Hexagonal Ti3FeIrGa3 from first principles

This crystal was derived from Ti3Co2Ga3 (P-62m; itself a constructed crystal) by replacing Co by Ir, then replacing 50% of the Ir by Fe in an ordered pattern.

How was it computed?
We optimised the atoms and lattice with plane-wave r2SCAN, keeping the symmetry. For comparison we relaxed it with the hybrid HSE06 and PBEsol.

Computing times, on virtual CPUs of a shared Intel Xeon server
Method | k-points | One run
r2SCAN | 6×6×12 | 2.1 min on 1 CPU
PBEsol | 6×6×12 | 1.7 min on 1 CPU
r2SCAN (second run) | 6×6×12 | 92 s on 1 CPU
HSE06 | 5×5×10 | 2.2 min on 4 CPUs
PBEsol+DMFT (w2dynamics) | 14×6×6 | not given
One run is the wall time to compute the 8-atom cell from scratch, at fixed geometry with those k-points, plus any analysis of its bands, orbitals and charges, which differs between methods. DMFT's k-points and times are for primitive cells, which can have fewer atoms, and one run covers its bands and all the iterations of its loop.

The properties listed below are for a state with no moment on Fe. HSE06 tends to make a metal's bands too wide and its moments too large, so a GGA is often nearer to measurement. The density of states is a broadened average over interpolated bands, and can be 20% or more from the value at the Fermi level itself.

What does the calculation predict?
Property | r2SCAN | HSE06 | PBEsol
Formation energy (eV/atom) | −0.529 | −0.481 | −0.578
Volume per atom (Å³) | 14.97 | 14.90 | 14.71
Bulk modulus (GPa) | n/a | 161 | 158
Density of states within 0.4 eV of E_F (states/eV per atom) | 0.51 | 0.41 | 0.56
Shear modulus (GPa) | n/a | 82 | 77

It has no band gap in r2SCAN. It has none in HSE06 either. The machine-learned potential SevenNet-l3i5 disagrees on the shear modulus, giving 25 GPa. Dynamical mean-field theory (PBEsol+DMFT in w2dynamics; U = 6.6 eV and J = 0.82 eV on Fe d; U = 3.7 eV and J = 0.57 eV on Ti d) describes the paramagnet at 600 K. Such results depend on U and J. The paramagnet is a Fermi liquid. It has a mass enhancement of 1.1 and no large unscreened d moment.

What is known of its stability?
At 0 K, r2SCAN finds no imaginary vibration at the zone centre, though the machine-learned potential SevenNet-l3i5 finds it unstable, with imaginary vibration in a supercell of 16 atoms (down to 67i cm⁻¹). Its r2SCAN energy of mixing from Ti3Ir2Ga3 and Ti3Fe2Ga3 in the P-62m structure is −14 meV/atom.

Where are the atoms?
data_Ti3FeIrGa3
_symmetry_space_group_name_H-M 'P-6'
_symmetry_Int_Tables_number 174
_cell_length_a 6.84
_cell_length_b 6.84
_cell_length_c 2.955
_cell_angle_alpha 90
_cell_angle_beta 90
_cell_angle_gamma 120
loop_
_atom_site_label
_atom_site_fract_x
_atom_site_fract_y
_atom_site_fract_z
Ti1 0.0207 0.4264 0
Fe1 0.3333 0.6667 0.5
Ir1 0.6667 0.3333 0.5
Ga1 0.2333 0.2345 0.5